Relaxed structures from a DFT study of these cases:
- the reaction Zr(OCH3)2* + F* + CH3OH(g) → Zr(OCH3)3* + HF(g) at a top Zr atom (originally bonded to already come out onto the surface, 6.4 Å from its site, and has 6 F) on fluorinated monoclinic ZrO2(-111), with 18.0 F per nm²
- the reaction Zr(OCH3)3* + F* → Zr vacancy + ZrF(OCH3)3(g) at a top Zr atom (originally bonded to already come out onto the surface, 6.4 Å from its site, and has 6 F) on fluorinated monoclinic ZrO2(-111), with 18.0 F per nm²
- the reaction Zr* + 4 F* → Zr vacancy + ZrF4(g) at a top Zr atom (originally bonded to already come out onto the surface, 6.4 Å from its site, and has 6 F) on fluorinated monoclinic ZrO2(-111), with 18.0 F per nm²
- the reaction Zr* + 4 F* + 3 CH3OH(g) → Zr vacancy + ZrF(OCH3)3(g) + 3 HF(g) at a top Zr atom (originally bonded to already come out onto the surface, 6.4 Å from its site, and has 6 F) on fluorinated monoclinic ZrO2(-111), with 18.0 F per nm²
- the reaction Zr(OCH3)2* + F* + Si(CH3)3(OCH3)(g) → Zr(OCH3)3* + SiF(CH3)3(g) at a top Zr atom (originally bonded to already come out onto the surface, 6.4 Å from its site, and has 6 F) on fluorinated monoclinic ZrO2(-111), with 18.0 F per nm²
- the reaction Zr* + 4 F* + 3 Si(CH3)3(OCH3)(g) → Zr vacancy + ZrF(OCH3)3(g) + 3 SiF(CH3)3(g) at a top Zr atom (originally bonded to already come out onto the surface, 6.4 Å from its site, and has 6 F) on fluorinated monoclinic ZrO2(-111), with 18.0 F per nm²
- a top Zr atom (originally bonded to already come out onto the surface, 6.4 Å from its site, and has 6 F) carrying 2 OCH3 (the surface has 2 F fewer) on fluorinated monoclinic ZrO2(-111), with 18.0 F per nm²
- a top Zr atom (originally bonded to already come out onto the surface, 6.4 Å from its site, and has 6 F) carrying 3 OCH3 (the surface has 3 F fewer) on fluorinated monoclinic ZrO2(-111), with 18.0 F per nm²

They can include metastable forms and reference structures, such as a clean host or a free molecule. Learned potentials proposed many of the starting structures, and made any amorphous part.

A slab (C3F45H9O51Zr36), relaxed in r2SCAN+rVV10 with the first 48 atoms held:
144
Lattice="11.9703 0 0 -4.9808 11.1149 0 0 0 30" pbc="T T F"
F 9.416 1.998 6.005
F 3.769 5.708 6.004
F -1.879 9.416 6
F 6.556 1.361 6.582
F 0.907 5.067 6.582
F 7.224 8.771 6.582
F 2.499 2.951 6.812
F 8.819 6.657 6.812
F 3.168 10.36 6.813
F -0.054 2.424 6.918
F 6.268 6.127 6.92
F 0.618 9.832 6.919
F 1.662 0.015 7.116
F 7.983 3.722 7.116
F 2.332 7.427 7.116
F 10.669 0.321 7.457
F 5.018 4.027 7.457
F -0.633 7.733 7.457
Zr 9.733 2.516 7.792
Zr 4.082 6.221 7.793
Zr -1.568 9.925 7.79
O 4.276 0.652 7.855
O -1.375 4.358 7.854
O 4.945 8.062 7.856
Zr 6.382 0.217 8.083
Zr 0.73 3.923 8.081
Zr 7.05 7.628 8.082
Zr 3.832 2.529 8.253
Zr -1.818 6.235 8.253
Zr 4.502 9.94 8.254
F 8.421 0.907 8.529
F 2.77 4.612 8.528
F -2.88 8.319 8.529
Zr 0.496 0.382 8.725
Zr 6.815 4.087 8.724
Zr 1.165 7.793 8.724
F 1.828 2.098 8.913
F 8.149 5.802 8.914
F 2.499 9.507 8.915
O 5.924 2.207 8.965
O 0.273 5.912 8.964
O 6.593 9.617 8.966
O -0.662 2.122 9.224
O 5.658 5.827 9.225
O 0.008 9.533 9.225
O 8.57 3.279 9.473
O 2.92 6.984 9.473
O -2.73 10.69 9.473
O 3.854 2.975 10.194
O -1.8 6.662 10.196
O 4.518 10.371 10.198
O 6.659 0.25 10.526
O 1.007 3.944 10.516
O 7.331 7.639 10.528
O 0.224 0.286 10.841
O 6.548 4 10.843
O 0.89 7.699 10.837
Zr 5.548 2.03 11.133
Zr -0.077 5.72 11.116
Zr 6.215 9.434 11.139
O 4.242 0.461 11.281
Zr -0.285 2.359 11.348
O -1.393 4.165 11.319
O 4.923 7.866 11.306
Zr 0.383 9.778 11.339
Zr 6.043 6.064 11.375
Zr 8.613 3.559 11.536
Zr 2.961 7.251 11.541
Zr -2.69 10.96 11.53
O 9.715 1.744 11.563
O 4.083 5.442 11.597
O -1.581 9.136 11.591
Zr 8.438 0.171 11.746
Zr -2.883 7.556 11.741
Zr 2.779 3.869 11.757
O 1.773 1.905 12.03
O 2.438 9.322 12.028
O 8.106 5.596 12.08
O 7.322 1.982 12.381
O 1.677 5.667 12.368
O -3.985 9.362 12.377
O 4.463 2.906 12.676
O -1.174 6.602 12.662
O 5.168 10.351 12.679
O -0.278 2.586 13.428
O 6.118 6.391 13.446
O 0.434 10.123 13.404
O 2.638 0.038 13.648
O 3.336 7.524 13.64
O 8.968 3.77 13.693
O 2.38 3.702 13.911
O -3.217 7.388 13.911
F 0.847 7.553 13.903
O 3.082 11.106 13.891
F 6.423 3.834 14.047
F 0.167 0.051 14.126
Zr 2.175 9.248 14.143
Zr 1.459 1.814 14.169
Zr 7.85 5.486 14.251
F -0.081 4.972 14.359
F 5.554 1.393 14.479
F 6.226 8.805 14.474
Zr -1.137 7.059 14.589
Zr -3.591 9.39 14.627
Zr 7.662 2.036 14.655
Zr 4.409 3.406 14.656
Zr 1.966 5.732 14.749
Zr 5.121 10.81 14.685
O 4.043 5.331 14.932
O 9.692 1.606 14.985
O -1.541 8.964 14.989
Zr 4.912 7.155 15.099
Zr -0.732 10.837 15.108
Zr -1.408 3.426 15.188
F 3.256 1.831 15.402
F 3.926 9.289 15.434
O -2.29 5.628 15.586
O 0.39 2.312 15.838
F 6.67 5.983 15.82
F 1.017 9.641 15.76
F 2.715 7.235 15.935
F -2.923 10.847 15.945
O 8.184 3.581 15.975
F 0.261 6.664 16.02
F 7.384 0.964 16.23
F 5.368 3.177 16.317
F 1.869 4.615 16.302
F 7.984 8.465 16.254
F 6.082 10.63 16.351
F 4.491 0.152 16.936
C -2.406 6.206 16.935
H -2.11 7.261 16.912
F 5.139 7.565 16.934
F -1.283 3.691 17.085
C 0.748 2.064 17.225
H 8.525 6.173 17.246
H 1.701 1.543 17.259
C 7.842 3.591 17.383
H 7.099 4.367 17.553
H -1.751 5.655 17.597
H -0.022 1.437 17.667
H 7.421 2.631 17.668
H 0.819 3.015 17.74
H 8.741 3.783 17.961

A slab (C3F45H9O51Zr36), relaxed in r2SCAN+rVV10 with the first 48 atoms held:
144
Lattice="11.9703 0 0 -4.9808 11.1149 0 0 0 30" pbc="T T F"
F 9.416 1.998 6.005
F 3.769 5.708 6.004
F -1.879 9.416 6
F 6.556 1.361 6.582
F 0.907 5.067 6.582
F 7.224 8.771 6.582
F 2.499 2.951 6.812
F 8.819 6.657 6.812
F 3.168 10.36 6.813
F -0.054 2.424 6.918
F 6.268 6.127 6.92
F 0.618 9.832 6.919
F 1.662 0.015 7.116
F 7.983 3.722 7.116
F 2.332 7.427 7.116
F 10.669 0.321 7.457
F 5.018 4.027 7.457
F -0.633 7.733 7.457
Zr 9.733 2.516 7.792
Zr 4.082 6.221 7.793
Zr -1.568 9.925 7.79
O 4.276 0.652 7.855
O -1.375 4.358 7.854
O 4.945 8.062 7.856
Zr 6.382 0.217 8.083
Zr 0.73 3.923 8.081
Zr 7.05 7.628 8.082
Zr 3.832 2.529 8.253
Zr -1.818 6.235 8.253
Zr 4.502 9.94 8.254
F 8.421 0.907 8.529
F 2.77 4.612 8.528
F -2.88 8.319 8.529
Zr 0.496 0.382 8.725
Zr 6.815 4.087 8.724
Zr 1.165 7.793 8.724
F 1.828 2.098 8.913
F 8.149 5.802 8.914
F 2.499 9.507 8.915
O 5.924 2.207 8.965
O 0.273 5.912 8.964
O 6.593 9.617 8.966
O -0.662 2.122 9.224
O 5.658 5.827 9.225
O 0.008 9.533 9.225
O 8.57 3.279 9.473
O 2.92 6.984 9.473
O -2.73 10.69 9.473
O 3.853 2.972 10.197
O -1.798 6.662 10.195
O 4.518 10.372 10.196
O 6.659 0.251 10.527
O 1.008 3.943 10.519
O 7.329 7.64 10.523
O 0.223 0.288 10.84
O 6.549 3.999 10.843
O 0.89 7.696 10.838
Zr 5.549 2.032 11.136
Zr -0.077 5.718 11.118
Zr 6.215 9.434 11.135
O 4.244 0.463 11.287
O -1.395 4.164 11.32
O 4.921 7.866 11.304
Zr 0.384 9.779 11.34
Zr -0.284 2.36 11.351
Zr 6.039 6.064 11.366
Zr 8.614 3.556 11.539
Zr 2.959 7.249 11.542
Zr -2.69 10.964 11.531
O 9.714 1.743 11.563
O 4.078 5.442 11.587
O -1.579 9.138 11.588
Zr 8.438 0.168 11.746
Zr -2.88 7.562 11.732
Zr 2.78 3.867 11.764
O 1.776 1.905 12.032
O 2.436 9.319 12.028
O 8.104 5.6 12.07
O 7.323 1.981 12.385
O 1.675 5.662 12.375
O -3.985 9.365 12.37
O 4.479 2.92 12.685
O -1.178 6.6 12.663
O 5.167 10.346 12.674
O -0.277 2.59 13.427
O 6.106 6.376 13.44
O 0.432 10.119 13.406
O 3.334 7.52 13.642
O 2.635 0.037 13.651
O 8.955 3.78 13.703
O 2.379 3.694 13.916
O -3.223 7.395 13.896
F 0.842 7.545 13.909
O 3.081 11.095 13.889
F 0.164 0.044 14.12
F 6.444 3.815 14.116
Zr 2.168 9.24 14.144
Zr 1.448 1.813 14.175
Zr 7.845 5.503 14.225
F -0.098 4.968 14.371
F 5.548 1.389 14.491
F 6.221 8.788 14.46
Zr -1.144 7.05 14.593
Zr -3.594 9.39 14.619
Zr 7.673 2.011 14.662
Zr 4.408 3.396 14.672
Zr 5.122 10.787 14.68
Zr 1.957 5.721 14.754
O 4.036 5.322 14.935
O 9.709 1.581 14.957
O -1.545 8.957 14.985
Zr 4.907 7.141 15.104
Zr -0.737 10.831 15.112
Zr -1.424 3.42 15.213
F 3.248 1.825 15.412
F 3.918 9.277 15.44
O -2.327 5.637 15.585
O 0.373 2.284 15.846
F 6.673 5.959 15.814
F 1.009 9.627 15.762
F 2.716 7.217 15.942
F -2.92 10.835 15.948
O 8.309 3.467 16.034
F 0.251 6.66 16.026
F 7.372 0.931 16.226
F 7.969 8.466 16.243
F 5.352 3.181 16.347
F 1.861 4.6 16.304
F 6.087 10.613 16.346
F 4.488 0.142 16.941
C -2.442 6.228 16.928
H -2.148 7.284 16.896
F 5.147 7.558 16.935
F -1.206 3.776 17.086
C 0.728 2.037 17.233
H 8.488 6.198 17.237
H 1.652 1.467 17.268
C 8.083 3.314 17.455
H 7.014 3.343 17.646
H -1.782 5.684 17.592
H -0.069 1.456 17.691
H 0.85 2.991 17.733
H 8.488 2.36 17.792
H 8.587 4.115 17.984

A slab (C3F45H9O51Zr36), relaxed in r2SCAN+rVV10 with the first 48 atoms held:
144
Lattice="11.9703 0 0 -4.9808 11.1149 0 0 0 30" pbc="T T F"
F 9.416 1.998 6.005
F 3.769 5.708 6.004
F -1.879 9.416 6
F 6.556 1.361 6.582
F 0.907 5.067 6.582
F 7.224 8.771 6.582
F 2.499 2.951 6.812
F 8.819 6.657 6.812
F 3.168 10.36 6.813
F -0.054 2.424 6.918
F 6.268 6.127 6.92
F 0.618 9.832 6.919
F 1.662 0.015 7.116
F 7.983 3.722 7.116
F 2.332 7.427 7.116
F 10.669 0.321 7.457
F 5.018 4.027 7.457
F -0.633 7.733 7.457
Zr 9.733 2.516 7.792
Zr 4.082 6.221 7.793
Zr -1.568 9.925 7.79
O 4.276 0.652 7.855
O -1.375 4.358 7.854
O 4.945 8.062 7.856
Zr 6.382 0.217 8.083
Zr 0.73 3.923 8.081
Zr 7.05 7.628 8.082
Zr 3.832 2.529 8.253
Zr -1.818 6.235 8.253
Zr 4.502 9.94 8.254
F 8.421 0.907 8.529
F 2.77 4.612 8.528
F -2.88 8.319 8.529
Zr 0.496 0.382 8.725
Zr 6.815 4.087 8.724
Zr 1.165 7.793 8.724
F 1.828 2.098 8.913
F 8.149 5.802 8.914
F 2.499 9.507 8.915
O 5.924 2.207 8.965
O 0.273 5.912 8.964
O 6.593 9.617 8.966
O -0.662 2.122 9.224
O 5.658 5.827 9.225
O 0.008 9.533 9.225
O 8.57 3.279 9.473
O 2.92 6.984 9.473
O -2.73 10.69 9.473
O 3.852 2.975 10.195
O -1.799 6.662 10.194
O 4.517 10.372 10.201
O 6.658 0.247 10.523
O 1.01 3.948 10.519
O 7.328 7.64 10.523
O 0.221 0.285 10.842
O 6.545 3.998 10.844
O 0.897 7.703 10.838
Zr 5.544 2.029 11.136
Zr -0.079 5.721 11.113
Zr 6.219 9.435 11.138
O 4.242 0.46 11.284
Zr -0.285 2.361 11.349
O -1.393 4.165 11.318
O 4.925 7.868 11.308
Zr 0.385 9.78 11.343
Zr 6.042 6.061 11.362
Zr 8.612 3.553 11.538
Zr 2.963 7.255 11.54
Zr -2.691 10.957 11.536
O 9.714 1.736 11.565
O 4.077 5.444 11.587
O -1.576 9.141 11.591
Zr 8.431 0.169 11.75
Zr -2.884 7.563 11.738
Zr 2.78 3.87 11.758
O 1.772 1.907 12.023
O 2.445 9.328 12.041
O 8.106 5.595 12.072
O 7.31 1.97 12.38
O 1.675 5.672 12.38
O -3.98 9.359 12.374
O -1.161 6.625 12.649
O 4.459 2.909 12.684
O 5.159 10.345 12.691
O -0.282 2.58 13.428
O 6.101 6.353 13.435
O 0.453 10.136 13.41
O 3.343 7.525 13.637
O 2.647 0.057 13.654
O 8.954 3.73 13.663
O 8.073 0.01 13.926
O 2.368 3.7 13.917
O -3.223 7.383 13.892
F 0.842 7.57 13.916
F 0.184 0.038 14.07
F 6.409 3.814 14.087
Zr 1.456 1.81 14.16
Zr 7.828 5.469 14.231
Zr 2.188 9.253 14.158
F -0.097 4.998 14.356
F 5.55 1.413 14.511
F 6.25 8.76 14.46
Zr -1.143 7.088 14.571
Zr 7.69 2.05 14.655
Zr 4.386 3.403 14.674
Zr 1.948 5.741 14.733
Zr -3.61 9.365 14.671
Zr 5.156 10.821 14.678
O 4.01 5.336 14.941
O -1.531 8.976 14.952
O 9.694 1.585 15.095
Zr 4.911 7.142 15.093
Zr -0.729 10.851 15.104
Zr -1.381 3.43 15.234
F 3.228 1.833 15.428
F -2.328 5.665 15.44
F 3.966 9.296 15.431
O 0.366 2.228 15.843
F 6.66 5.986 15.805
F 1.043 9.688 15.77
O 8.265 3.694 15.906
F 2.65 7.28 15.906
F 0.176 6.691 16.041
F -2.915 10.806 15.962
F 7.339 1.149 16.309
F 1.822 4.635 16.298
F 8.105 8.323 16.253
F 6.236 10.53 16.274
F 5.285 3.231 16.37
F 4.475 0.146 16.939
F 5.09 7.531 16.937
O -1.13 4.032 17.01
C 0.673 1.981 17.236
H 1.427 1.203 17.306
C 8.007 3.821 17.321
H 6.938 3.786 17.499
H -0.233 1.645 17.737
H 1.037 2.903 17.678
H 8.412 4.774 17.658
H 8.495 3.003 17.85
C -0.857 4.748 18.185
H 0.203 5.007 18.227
H -1.443 5.671 18.21
H -1.12 4.138 19.054

A slab (C3F45H9O51Zr36), relaxed in r2SCAN+rVV10 with the first 48 atoms held:
144
Lattice="11.9703 0 0 -4.9808 11.1149 0 0 0 30" pbc="T T F"
F 9.416 1.998 6.005
F 3.769 5.708 6.004
F -1.879 9.416 6
F 6.556 1.361 6.582
F 0.907 5.067 6.582
F 7.224 8.771 6.582
F 2.499 2.951 6.812
F 8.819 6.657 6.812
F 3.168 10.36 6.813
F -0.054 2.424 6.918
F 6.268 6.127 6.92
F 0.618 9.832 6.919
F 1.662 0.015 7.116
F 7.983 3.722 7.116
F 2.332 7.427 7.116
F 10.669 0.321 7.457
F 5.018 4.027 7.457
F -0.633 7.733 7.457
Zr 9.733 2.516 7.792
Zr 4.082 6.221 7.793
Zr -1.568 9.925 7.79
O 4.276 0.652 7.855
O -1.375 4.358 7.854
O 4.945 8.062 7.856
Zr 6.382 0.217 8.083
Zr 0.73 3.923 8.081
Zr 7.05 7.628 8.082
Zr 3.832 2.529 8.253
Zr -1.818 6.235 8.253
Zr 4.502 9.94 8.254
F 8.421 0.907 8.529
F 2.77 4.612 8.528
F -2.88 8.319 8.529
Zr 0.496 0.382 8.725
Zr 6.815 4.087 8.724
Zr 1.165 7.793 8.724
F 1.828 2.098 8.913
F 8.149 5.802 8.914
F 2.499 9.507 8.915
O 5.924 2.207 8.965
O 0.273 5.912 8.964
O 6.593 9.617 8.966
O -0.662 2.122 9.224
O 5.658 5.827 9.225
O 0.008 9.533 9.225
O 8.57 3.279 9.473
O 2.92 6.984 9.473
O -2.73 10.69 9.473
O 3.852 2.976 10.195
O -1.8 6.665 10.196
O 4.518 10.369 10.199
O 6.655 0.245 10.517
O 1.008 3.952 10.519
O 7.328 7.636 10.521
O 0.22 0.284 10.841
O 6.545 3.997 10.843
O 0.897 7.703 10.838
Zr 5.54 2.029 11.137
Zr -0.084 5.724 11.116
Zr 6.23 9.428 11.127
O 4.243 0.459 11.287
Zr -0.285 2.363 11.349
O -1.396 4.165 11.315
O 4.93 7.867 11.315
Zr 0.384 9.778 11.344
Zr 6.042 6.057 11.359
Zr 8.612 3.55 11.536
Zr 2.963 7.256 11.538
Zr -2.694 10.956 11.543
O 9.714 1.733 11.567
O 4.073 5.446 11.578
O -1.573 9.142 11.593
Zr 8.421 0.169 11.738
Zr -2.885 7.568 11.749
Zr 2.779 3.874 11.757
O 1.772 1.913 12.016
O 2.446 9.327 12.043
O 8.11 5.591 12.074
O 7.308 1.966 12.376
O 1.674 5.677 12.382
O -3.976 9.358 12.366
O 4.462 2.915 12.686
O -1.168 6.628 12.656
O 5.153 10.344 12.676
O -0.277 2.601 13.426
O 6.087 6.305 13.433
O 0.459 10.134 13.414
O 3.349 7.525 13.635
O 2.659 0.08 13.654
O 8.957 3.714 13.664
O 8.085 0.005 13.918
O 2.372 3.709 13.915
O -3.242 7.386 13.9
F 0.837 7.574 13.919
F 0.193 0.065 13.964
F 6.422 3.793 14.107
Zr 1.466 1.82 14.153
Zr 7.831 5.461 14.225
Zr 2.195 9.251 14.167
F -0.1 5.006 14.363
F 6.245 8.706 14.371
F 5.556 1.414 14.517
Zr -1.157 7.1 14.578
Zr 5.19 10.809 14.627
Zr 7.702 2.031 14.654
Zr 4.391 3.405 14.679
Zr 1.939 5.747 14.733
Zr -3.66 9.372 14.731
O 3.997 5.335 14.962
O -1.558 8.984 14.952
O 9.72 1.553 15.103
Zr 4.913 7.128 15.082
Zr -0.733 10.849 15.096
Zr -1.377 3.423 15.231
F 3.228 1.845 15.433
F -2.33 5.657 15.436
F 4.004 9.311 15.428
O 0.369 2.208 15.84
F 6.663 5.97 15.802
F 1.042 9.681 15.772
O 8.294 3.662 15.913
F 2.64 7.308 15.894
F 0.162 6.708 16.047
F -2.898 10.814 15.971
F 6.47 10.395 16.103
F 7.349 1.132 16.307
F 1.802 4.646 16.299
F 8.13 8.263 16.275
F 5.279 3.238 16.381
F 4.483 0.154 16.929
F 5.108 7.545 16.921
O -1.112 4.03 17.005
C 0.673 1.969 17.233
H 1.436 1.201 17.309
C 8.031 3.78 17.328
H 6.963 3.717 17.504
H -0.232 1.627 17.734
H 1.023 2.896 17.676
H 8.41 4.743 17.666
H 8.54 2.975 17.857
C -0.852 4.756 18.176
H 0.206 5.023 18.222
H -1.444 5.675 18.193
H -1.116 4.15 19.047

A slab (C3F45H9O51Zr36), relaxed in r2SCAN+rVV10 with the first 48 atoms held:
144
Lattice="11.9703 0 0 -4.9808 11.1149 0 0 0 30" pbc="T T F"
F 9.416 1.998 6.005
F 3.769 5.708 6.004
F -1.879 9.416 6
F 6.556 1.361 6.582
F 0.907 5.067 6.582
F 7.224 8.771 6.582
F 2.499 2.951 6.812
F 8.819 6.657 6.812
F 3.168 10.36 6.813
F -0.054 2.424 6.918
F 6.268 6.127 6.92
F 0.618 9.832 6.919
F 1.662 0.015 7.116
F 7.983 3.722 7.116
F 2.332 7.427 7.116
F 10.669 0.321 7.457
F 5.018 4.027 7.457
F -0.633 7.733 7.457
Zr 9.733 2.516 7.792
Zr 4.082 6.221 7.793
Zr -1.568 9.925 7.79
O 4.276 0.652 7.855
O -1.375 4.358 7.854
O 4.945 8.062 7.856
Zr 6.382 0.217 8.083
Zr 0.73 3.923 8.081
Zr 7.05 7.628 8.082
Zr 3.832 2.529 8.253
Zr -1.818 6.235 8.253
Zr 4.502 9.94 8.254
F 8.421 0.907 8.529
F 2.77 4.612 8.528
F -2.88 8.319 8.529
Zr 0.496 0.382 8.725
Zr 6.815 4.087 8.724
Zr 1.165 7.793 8.724
F 1.828 2.098 8.913
F 8.149 5.802 8.914
F 2.499 9.507 8.915
O 5.924 2.207 8.965
O 0.273 5.912 8.964
O 6.593 9.617 8.966
O -0.662 2.122 9.224
O 5.658 5.827 9.225
O 0.008 9.533 9.225
O 8.57 3.279 9.473
O 2.92 6.984 9.473
O -2.73 10.69 9.473
O 3.86 2.969 10.209
O -1.813 6.659 10.213
O 4.529 10.379 10.197
O 6.682 0.249 10.54
O 1.011 3.949 10.546
O 7.335 7.638 10.578
O 0.222 0.304 10.83
O 6.551 4.004 10.826
O 0.887 7.701 10.831
Zr 5.567 2.016 11.142
O 4.245 0.459 11.229
Zr -0.137 5.748 11.167
Zr 6.219 9.444 11.177
Zr -0.259 2.36 11.292
O -1.409 4.151 11.312
O 4.904 7.864 11.269
Zr 0.381 9.786 11.327
Zr 6.038 6.073 11.36
Zr 8.611 3.553 11.492
Zr 2.969 7.26 11.497
Zr -2.693 10.98 11.548
O 9.754 1.759 11.569
O 4.07 5.427 11.625
O -1.559 9.144 11.599
Zr 8.475 0.166 11.764
Zr 2.794 3.812 11.788
Zr -2.844 7.577 11.818
O 2.434 9.292 12.034
O 1.766 1.905 12.074
O 8.087 5.579 12.103
O 7.361 2.015 12.378
O 1.664 5.693 12.366
O -3.968 9.403 12.369
O 4.531 2.828 12.721
O -1.165 6.561 12.744
O 5.14 10.29 12.708
F -0.092 2.877 13.343
O 6.037 6.459 13.421
O 0.47 10.254 13.386
O 2.708 0.048 13.626
F 8.902 3.786 13.703
O 3.258 7.437 13.664
O 8.039 0.005 13.836
O 2.489 3.771 13.933
O -3.241 7.462 13.929
F 0.746 7.64 14.117
Zr 2.158 9.28 14.126
O 0.165 0.195 14.24
Zr 7.704 5.561 14.196
Zr 1.446 1.744 14.309
F 9.882 1.758 14.37
O 6.567 3.848 14.357
Zr 2.105 5.772 14.44
Zr 7.719 2.009 14.649
F 6.248 8.83 14.585
Zr -3.596 9.531 14.644
Zr 4.634 3.422 14.69
Zr -1.262 7.048 14.833
Zr 5.202 10.895 14.782
F 0.18 5.344 14.905
O -1.505 9.053 14.935
Zr -0.679 10.91 15.048
O 5.853 1.418 15.146
O 4.082 5.344 15.073
Zr 4.896 7.2 15.187
F 3.382 1.82 15.255
F 3.925 9.204 15.346
F 9.384 5.562 15.485
F 6.695 6.247 15.841
F 1.084 9.774 15.785
F 0.827 2.55 15.929
F -2.845 11.019 15.948
F 8.666 0.615 16.042
F 2.434 7.066 15.968
F -3.798 8.582 16.301
F 6.01 10.573 16.499
O 7.631 2.804 16.622
F -0.592 7.135 16.628
F 4.861 3.291 16.737
H 9.69 3.158 16.759
O 4.51 0.271 17.12
F 4.9 7.515 17.051
C 8.819 3.061 17.411
Zr 6.044 1.649 17.577
H 8.674 3.998 17.948
H 2.607 9.403 18.032
H -0.304 9.52 18.031
H -1.94 10.245 18.032
H 8.993 2.24 18.107
C -0.874 10.444 18.14
H 4.008 10.474 18.223
O 7.153 0.283 18.259
C 2.984 10.287 18.553
H -0.686 10.877 19.124
F 5.565 2.46 19.231
H 2.977 10.102 19.628

A slab (C3F45H9O51Zr36), relaxed in r2SCAN+rVV10 with the first 48 atoms held:
144
Lattice="11.9703 0 0 -4.9808 11.1149 0 0 0 30" pbc="T T F"
F 9.416 1.998 6.005
F 3.769 5.708 6.004
F -1.879 9.416 6
F 6.556 1.361 6.582
F 0.907 5.067 6.582
F 7.224 8.771 6.582
F 2.499 2.951 6.812
F 8.819 6.657 6.812
F 3.168 10.36 6.813
F -0.054 2.424 6.918
F 6.268 6.127 6.92
F 0.618 9.832 6.919
F 1.662 0.015 7.116
F 7.983 3.722 7.116
F 2.332 7.427 7.116
F 10.669 0.321 7.457
F 5.018 4.027 7.457
F -0.633 7.733 7.457
Zr 9.733 2.516 7.792
Zr 4.082 6.221 7.793
Zr -1.568 9.925 7.79
O 4.276 0.652 7.855
O -1.375 4.358 7.854
O 4.945 8.062 7.856
Zr 6.382 0.217 8.083
Zr 0.73 3.923 8.081
Zr 7.05 7.628 8.082
Zr 3.832 2.529 8.253
Zr -1.818 6.235 8.253
Zr 4.502 9.94 8.254
F 8.421 0.907 8.529
F 2.77 4.612 8.528
F -2.88 8.319 8.529
Zr 0.496 0.382 8.725
Zr 6.815 4.087 8.724
Zr 1.165 7.793 8.724
F 1.828 2.098 8.913
F 8.149 5.802 8.914
F 2.499 9.507 8.915
O 5.924 2.207 8.965
O 0.273 5.912 8.964
O 6.593 9.617 8.966
O -0.662 2.122 9.224
O 5.658 5.827 9.225
O 0.008 9.533 9.225
O 8.57 3.279 9.473
O 2.92 6.984 9.473
O -2.73 10.69 9.473
O 3.856 2.978 10.201
O -1.812 6.661 10.212
O 4.538 10.389 10.194
O 6.677 0.242 10.531
O 1.009 3.952 10.54
O 7.347 7.632 10.585
O 0.226 0.304 10.829
O 6.549 4.008 10.826
O 0.896 7.711 10.834
Zr 5.554 2.018 11.14
O 4.238 0.458 11.22
Zr -0.13 5.752 11.159
Zr 6.237 9.437 11.168
Zr -0.261 2.364 11.286
O -1.406 4.152 11.308
O 4.91 7.866 11.253
Zr 0.383 9.79 11.335
Zr 6.044 6.072 11.379
Zr 8.609 3.561 11.489
Zr 2.977 7.27 11.499
O 9.759 1.759 11.629
O 4.078 5.436 11.644
O -1.559 9.151 11.608
Zr -2.69 10.985 11.554
Zr 8.479 0.158 11.751
Zr 2.798 3.819 11.785
Zr -2.84 7.572 11.827
O 2.447 9.309 12.046
O 1.734 1.921 12.081
O 8.095 5.57 12.119
O 7.353 2.001 12.337
O 1.67 5.699 12.359
O -3.963 9.409 12.379
O 4.478 2.812 12.699
O -1.156 6.561 12.733
O 5.179 10.282 12.695
F -0.193 2.774 13.373
O 6.065 6.511 13.43
O 0.498 10.287 13.385
O 2.694 0.086 13.642
F 8.915 3.732 13.683
O 3.267 7.457 13.664
O 8.132 0.033 13.854
O 2.459 3.774 13.934
O -3.238 7.45 13.933
F 0.763 7.648 14.089
Zr 2.156 9.302 14.139
O 6.502 3.878 14.202
Zr 7.702 5.532 14.227
O 0.176 0.166 14.346
Zr 1.432 1.769 14.307
Zr 2.111 5.792 14.437
Zr 7.657 2.053 14.573
Zr -3.546 9.512 14.642
Zr 4.603 3.407 14.695
F 6.257 8.865 14.67
F 9.794 1.742 14.816
Zr -1.248 7.051 14.816
Zr 5.219 10.875 14.755
F 0.187 5.35 14.898
O -1.477 9.052 14.856
O 5.767 1.472 15
O 4.071 5.353 15.072
Zr -0.676 10.946 15.088
Zr 4.898 7.199 15.188
F 3.314 1.843 15.314
F 3.916 9.227 15.35
F 9.412 5.552 15.456
F 1.039 9.745 15.78
F 0.799 2.546 15.933
F 6.683 6.218 15.852
F 2.425 7.091 15.961
F -2.728 10.931 16.004
F 7.896 0.648 16.206
F -3.78 8.58 16.305
O 7.778 3.092 16.374
F -0.588 7.167 16.612
F 5.671 10.726 16.604
F 4.967 3.244 16.686
H 9.807 3.415 16.732
F 4.91 7.539 17.044
O 4.656 0.365 17.124
C 8.897 3.177 17.282
Zr 6.363 1.598 17.478
H 9.058 2.223 17.799
H -0.893 9.573 17.77
H 8.682 3.956 18.011
C -0.88 10.604 18.136
H 3.629 10.087 18.182
H 2.035 9.31 18.316
H -1.895 10.924 18.362
O 7.044 0.237 18.624
C 2.683 10.09 18.73
F 6.285 2.842 18.914
H -0.254 10.651 19.026
H 2.88 9.869 19.78
